Relaxed point defects in CdBeSe2 (Pna21)

Each is one defect in a periodic cell, named by the atoms that it adds and removes. Nearby atoms may have rearranged, and its site needn't be the most stable one. Unless it was free, the lattice is the bulk crystal's, which may come from another functional.

In in place of one Be atom (Be15Cd16InSe32, charge +1), relaxed in r2SCAN:
64
Lattice="-6.7872 -8.0318 6.525 6.7872 -8.0318 6.525 -6.7872 8.0318 6.525" pbc="T T T"
Cd -0.597 -0.998 3.266
Se -2.674 2.78 3.912
Se 0.354 -3.236 4.305
Se -3.027 -0.803 4.305
Cd -6.144 -7.165 6.476
Cd 0.632 -7.062 6.52
Cd -2.649 -5.136 6.498
Cd 3.872 -5.051 6.481
In -6.267 -2.996 6.52
Be 0.515 -3.008 6.534
Be -2.799 -0.982 6.53
Cd -6.113 1.093 6.506
Cd -2.829 3.023 6.535
Be -6.303 5.024 6.541
Se -0.678 -1.213 7.155
Se -3.819 -2.849 7.253
Se -3.751 -7.266 7.563
Se 3.03 -7.292 7.574
Se -7.293 -5.056 7.625
Se -0.282 -4.814 7.573
Se -3.731 0.755 7.56
Se -7.142 3.247 7.574
Cd 2.918 -11.066 9.706
Cd -0.676 -8.909 9.699
Cd -4.024 -11.07 9.775
Be -3.883 -7.031 9.803
Be 2.915 -7.041 9.805
Be -0.464 -5.029 9.804
Cd -0.59 -0.994 9.788
Be -3.869 1.002 9.794
Be -7.256 2.996 9.805
Be -7.307 -5.084 9.876
Cd -3.948 -3.055 9.923
Cd -7.416 -0.955 9.923
Se -6.037 -6.833 10.417
Se 0.758 -6.816 10.41
Se -2.619 -5.278 10.413
Se -6.018 1.227 10.417
Se -9.419 2.77 10.399
Se -2.652 2.797 10.387
Se 0.377 -11.228 10.499
Se -3.054 -8.835 10.816
Se -6.431 -3.246 10.786
Se 0.355 -3.233 10.827
Se -9.874 -0.796 10.82
Se -3.011 -0.773 10.825
Cd -6.185 -7.036 13.032
Cd -2.757 -5.025 13.04
Be -6.303 -3.017 13.04
Be -2.987 -8.999 13.053
Be -9.712 -1.029 13.052
Be -2.899 -1.027 13.052
Se -4.129 -2.819 13.618
Se -7.543 -1.222 13.615
Se -4.12 -10.825 13.674
Se -10.936 -2.801 13.674
Se -0.755 -1.253 13.686
Se -0.862 -9.001 13.78
Se -7.177 -4.818 14.025
Se -3.792 -7.213 14.083
Be -7.307 -5.078 16.237
Cd -4.013 -11.082 16.31
Be -3.896 -7.023 16.315
Se -6.05 -6.8 16.921

In in place of one Be atom (Be15Cd16InSe32, charge -1), loosely relaxed in r2SCAN:
64
Lattice="-6.7872 -8.0318 6.525 6.7872 -8.0318 6.525 -6.7872 8.0318 6.525" pbc="T T T"
Cd -0.635 -0.987 3.309
Se -2.729 2.793 3.952
Se 0.363 -3.24 4.297
Se -3.059 -0.793 4.333
In -5.434 -4.235 6.063
Cd 0.6 -7.057 6.482
Cd -2.71 -4.986 6.543
Cd 3.867 -5.004 6.492
Be 0.511 -2.983 6.537
Be -6.309 5.007 6.531
Cd -6.205 -7.156 6.58
Be -2.768 -0.89 6.596
Cd -6.238 0.833 6.571
Cd -2.885 3.069 6.553
Se -0.619 -1.14 7.121
Se -3.759 -2.606 7.437
Se -7.076 3.189 7.532
Se -3.729 -7.275 7.587
Se 2.976 -7.277 7.59
Se -0.283 -4.806 7.57
Se -3.761 0.838 7.564
Se -7.411 -5.032 7.7
Cd 2.775 -11.053 9.725
Cd -0.729 -8.827 9.68
Cd -7.449 -0.995 9.665
Cd -4.005 -11.019 9.796
Be -3.893 -7.024 9.812
Be 2.87 -7.032 9.832
Be -0.481 -5.01 9.811
Cd -0.617 -0.957 9.753
Be -3.891 1.045 9.795
Be -7.246 2.996 9.762
Be -7.358 -5.09 9.879
Cd -3.992 -2.996 9.985
Se -6.05 -6.819 10.43
Se -2.64 -5.251 10.436
Se -6.055 1.199 10.388
Se -9.385 2.825 10.382
Se -2.668 2.831 10.392
Se 0.243 -11.122 10.49
Se 0.728 -6.78 10.459
Se -6.483 -3.23 10.786
Se 0.338 -3.198 10.816
Se -9.848 -0.765 10.811
Se -3.076 -8.793 10.859
Se -3.006 -0.703 10.869
Cd -6.071 -7.001 13.046
Be -6.327 -3.019 13.014
Be -9.705 -1.002 13.041
Be -2.844 -8.992 13.113
Cd -2.722 -5 13.071
Be -2.923 -0.995 13.081
Se -0.757 -9.369 13.627
Se -4.144 -2.811 13.611
Se -7.553 -1.215 13.598
Se -4.138 -10.785 13.678
Se -10.955 -2.746 13.688
Se -0.785 -1.298 13.723
Se -7.197 -4.825 13.982
Se -3.71 -7.198 14.125
Be -7.3 -4.983 16.198
Cd -4.017 -11.046 16.304
Be -3.895 -6.976 16.353
Se -6.084 -6.785 16.925

In in place of one Be atom (Be15Cd16InSe32, atomic moments summing to 0.6 μB), relaxed in r2SCAN:
64
Lattice="-6.7872 -8.0318 6.525 6.7872 -8.0318 6.525 -6.7872 8.0318 6.525" pbc="T T T"
Cd -0.612 -0.986 3.256
Se -2.701 2.779 3.913
Se 0.34 -3.229 4.303
Se -3.031 -0.81 4.316
Cd -6.172 -7.123 6.475
Cd 0.648 -7.068 6.521
Cd -2.615 -5.136 6.49
Cd 3.906 -5.032 6.475
Be 0.524 -2.998 6.534
Cd -6.145 1.072 6.506
Cd -2.897 3.015 6.525
Be -6.309 5.034 6.534
In -6.207 -2.898 6.556
Be -2.76 -1.01 6.554
Se -0.634 -1.184 7.147
Se -3.642 -2.875 7.313
Se -3.762 -7.253 7.546
Se 3.035 -7.289 7.574
Se -7.309 -5.063 7.628
Se -0.239 -4.818 7.571
Se -3.748 0.732 7.553
Se -7.136 3.263 7.569
Cd 2.862 -11.066 9.707
Cd -0.668 -8.945 9.689
Cd -4.032 -11.052 9.784
Be -3.883 -7.028 9.788
Be 2.904 -7.049 9.806
Be -7.331 -5.1 9.837
Be -0.465 -5.036 9.796
Cd -0.597 -0.984 9.778
Be -3.881 1.014 9.783
Be -7.265 3.002 9.797
Cd -3.935 -3.043 9.921
Cd -7.448 -0.938 9.916
Se 0.348 -11.245 10.442
Se -6.037 -6.826 10.395
Se 0.748 -6.825 10.408
Se -2.617 -5.286 10.42
Se -6.022 1.24 10.42
Se -9.428 2.773 10.389
Se -2.667 2.806 10.371
Se -6.44 -3.24 10.747
Se -3.057 -8.819 10.811
Se 0.345 -3.231 10.82
Se -9.914 -0.786 10.813
Se -3.011 -0.748 10.83
Cd -6.223 -6.994 12.996
Cd -2.755 -5.022 13.046
Be -6.324 -3.012 13
Be -9.728 -1.01 13.037
Be -3.027 -8.929 13.062
Be -2.901 -1.019 13.052
Se -4.141 -2.811 13.6
Se -7.557 -1.214 13.585
Se -4.114 -10.803 13.656
Se -10.952 -2.776 13.678
Se -0.756 -1.252 13.676
Se -0.972 -8.878 13.83
Se -7.239 -4.8 13.966
Se -3.871 -7.163 14.076
Be -7.325 -5.05 16.172
Cd -4.024 -11.078 16.285
Be -3.928 -7.007 16.305
Se -6.077 -6.776 16.911

In in place of one Be atom (Be15Cd16InSe32, charge +1), relaxed in HSE06:
64
Lattice="-6.7872 -8.0318 6.525 6.7872 -8.0318 6.525 -6.7872 8.0318 6.525" pbc="T T T"
Cd -0.6 -0.998 3.267
Se -2.67 2.78 3.907
Se 0.351 -3.24 4.305
Se -3.031 -0.8 4.305
Cd -6.142 -7.166 6.479
Cd 0.635 -7.063 6.522
Cd -2.648 -5.131 6.5
Cd 3.88 -5.05 6.483
In -6.27 -2.996 6.521
Be 0.509 -3.005 6.534
Be -2.802 -0.983 6.529
Cd -6.112 1.092 6.508
Cd -2.821 3.025 6.535
Be -6.306 5.025 6.54
Se -0.684 -1.213 7.153
Se -3.825 -2.845 7.25
Se -3.745 -7.268 7.563
Se 3.034 -7.295 7.575
Se -7.285 -5.052 7.63
Se -0.278 -4.811 7.574
Se -3.727 0.754 7.56
Se -7.138 3.25 7.576
Cd 2.911 -11.067 9.706
Cd -0.677 -8.911 9.701
Cd -4.026 -11.069 9.776
Be -3.879 -7.027 9.801
Be 2.917 -7.037 9.804
Be -0.462 -5.033 9.804
Cd -0.594 -0.995 9.79
Be -3.867 1.005 9.793
Be -7.252 2.994 9.806
Be -7.303 -5.086 9.878
Cd -3.951 -3.054 9.924
Cd -7.42 -0.953 9.921
Se -6.031 -6.833 10.414
Se 0.763 -6.816 10.408
Se -2.616 -5.276 10.411
Se -6.014 1.226 10.414
Se -9.414 2.771 10.398
Se -2.648 2.796 10.385
Se 0.371 -11.236 10.503
Se -3.059 -8.829 10.816
Se -6.435 -3.248 10.791
Se 0.351 -3.238 10.828
Se -9.878 -0.791 10.822
Se -3.015 -0.769 10.827
Cd -6.18 -7.038 13.034
Cd -2.755 -5.025 13.042
Be -6.306 -3.014 13.042
Be -2.992 -9.003 13.051
Be -9.716 -1.031 13.052
Be -2.901 -1.029 13.052
Se -4.132 -2.819 13.615
Se -7.549 -1.223 13.614
Se -4.127 -10.826 13.67
Se -10.941 -2.801 13.671
Se -0.759 -1.255 13.682
Se -0.868 -9.005 13.773
Se -7.17 -4.815 14.028
Se -3.785 -7.218 14.085
Be -7.305 -5.083 16.237
Cd -4.017 -11.081 16.311
Be -3.892 -7.02 16.315
Se -6.044 -6.801 16.919

In in place of one Be atom (Be15Cd16InSe32, atomic moments summing to 0.7 μB), relaxed in HSE06:
64
Lattice="-6.7872 -8.0318 6.525 6.7872 -8.0318 6.525 -6.7872 8.0318 6.525" pbc="T T T"
Cd -0.619 -0.988 3.256
Se -2.697 2.781 3.902
Se 0.338 -3.232 4.303
Se -3.038 -0.811 4.316
Cd -6.171 -7.118 6.48
Cd 0.655 -7.07 6.522
Cd -2.607 -5.136 6.491
Cd 3.918 -5.031 6.477
Be 0.518 -2.997 6.535
In -6.197 -2.88 6.55
Cd -6.149 1.065 6.511
Cd -2.889 3.013 6.519
Be -6.315 5.038 6.534
Be -2.758 -1.009 6.555
Se -0.636 -1.181 7.144
Se -3.629 -2.87 7.318
Se -3.753 -7.256 7.546
Se 3.047 -7.288 7.577
Se -7.3 -5.051 7.632
Se -0.232 -4.818 7.576
Se -3.744 0.732 7.556
Se -7.131 3.266 7.571
Cd 2.853 -11.067 9.703
Cd -0.674 -8.945 9.689
Cd -4.034 -11.053 9.784
Be -3.879 -7.022 9.786
Be 2.908 -7.047 9.808
Be -7.327 -5.097 9.837
Be -0.461 -5.041 9.799
Cd -0.602 -0.984 9.778
Be -3.879 1.015 9.785
Be -7.26 2.999 9.798
Cd -3.938 -3.045 9.926
Cd -7.456 -0.935 9.915
Se 0.336 -11.253 10.43
Se -6.034 -6.828 10.382
Se 0.753 -6.83 10.406
Se -2.612 -5.283 10.42
Se -6.02 1.235 10.416
Se -9.422 2.778 10.387
Se -2.666 2.806 10.366
Se -3.066 -8.813 10.811
Se -6.444 -3.239 10.759
Se 0.341 -3.236 10.821
Se -9.92 -0.782 10.819
Se -3.018 -0.747 10.835
Cd -6.219 -6.993 12.988
Cd -2.75 -5.023 13.05
Be -6.329 -3.006 13.007
Be -9.735 -1.017 13.04
Be -3.036 -8.933 13.063
Be -2.905 -1.023 13.054
Se -4.144 -2.815 13.595
Se -7.566 -1.209 13.584
Se -4.124 -10.807 13.653
Se -10.957 -2.786 13.673
Se -0.761 -1.247 13.671
Se -0.987 -8.879 13.826
Se -7.234 -4.798 13.969
Se -3.864 -7.167 14.081
Be -7.325 -5.061 16.171
Cd -4.029 -11.077 16.287
Be -3.924 -7.002 16.309
Se -6.072 -6.782 16.908

In in place of one Be atom (Be15Cd16InSe32, charge -1), relaxed in HSE06:
64
Lattice="-6.7872 -8.0318 6.525 6.7872 -8.0318 6.525 -6.7872 8.0318 6.525" pbc="T T T"
Cd -0.638 -0.986 3.306
Se -2.721 2.795 3.939
Se 0.354 -3.24 4.299
Se -3.066 -0.789 4.329
In -5.429 -4.241 6.063
Cd 0.603 -7.052 6.487
Cd -2.705 -5 6.539
Cd 3.877 -5.004 6.495
Be 0.505 -2.985 6.538
Cd -2.87 3.069 6.546
Be -6.311 5.013 6.531
Cd -6.197 -7.163 6.582
Be -2.769 -0.887 6.592
Cd -6.232 0.845 6.57
Se -0.629 -1.147 7.12
Se -3.752 -2.601 7.428
Se -7.073 3.2 7.537
Se -3.726 -7.283 7.593
Se 2.987 -7.276 7.588
Se -0.289 -4.802 7.574
Se -3.753 0.84 7.569
Se -7.405 -5.045 7.714
Cd 2.778 -11.056 9.713
Cd -0.733 -8.827 9.686
Cd -7.454 -0.99 9.672
Cd -4.012 -11.024 9.794
Be -3.887 -7.024 9.814
Be 2.875 -7.027 9.827
Be -0.48 -5.013 9.812
Cd -0.625 -0.96 9.754
Be -3.887 1.048 9.798
Be -7.244 2.995 9.763
Be -7.347 -5.096 9.892
Cd -3.995 -2.997 9.977
Se -6.042 -6.828 10.43
Se 0.734 -6.781 10.45
Se -2.639 -5.247 10.432
Se -6.048 1.202 10.388
Se -9.38 2.827 10.379
Se -2.661 2.83 10.387
Se 0.242 -11.136 10.468
Se -6.485 -3.231 10.802
Se 0.334 -3.204 10.818
Se -9.854 -0.761 10.819
Se -3.084 -8.794 10.864
Se -3.015 -0.706 10.87
Cd -6.086 -7.004 13.047
Be -6.33 -3.008 13.025
Be -9.71 -1.007 13.048
Be -2.863 -8.985 13.117
Cd -2.717 -5.004 13.073
Be -2.922 -0.996 13.08
Se -0.781 -9.339 13.628
Se -4.145 -2.81 13.602
Se -7.557 -1.207 13.602
Se -4.146 -10.787 13.672
Se -10.956 -2.755 13.68
Se -0.786 -1.291 13.716
Se -7.188 -4.818 13.985
Se -3.725 -7.196 14.127
Be -7.295 -5.002 16.193
Cd -4.021 -11.044 16.305
Be -3.89 -6.972 16.355
Se -6.074 -6.792 16.931
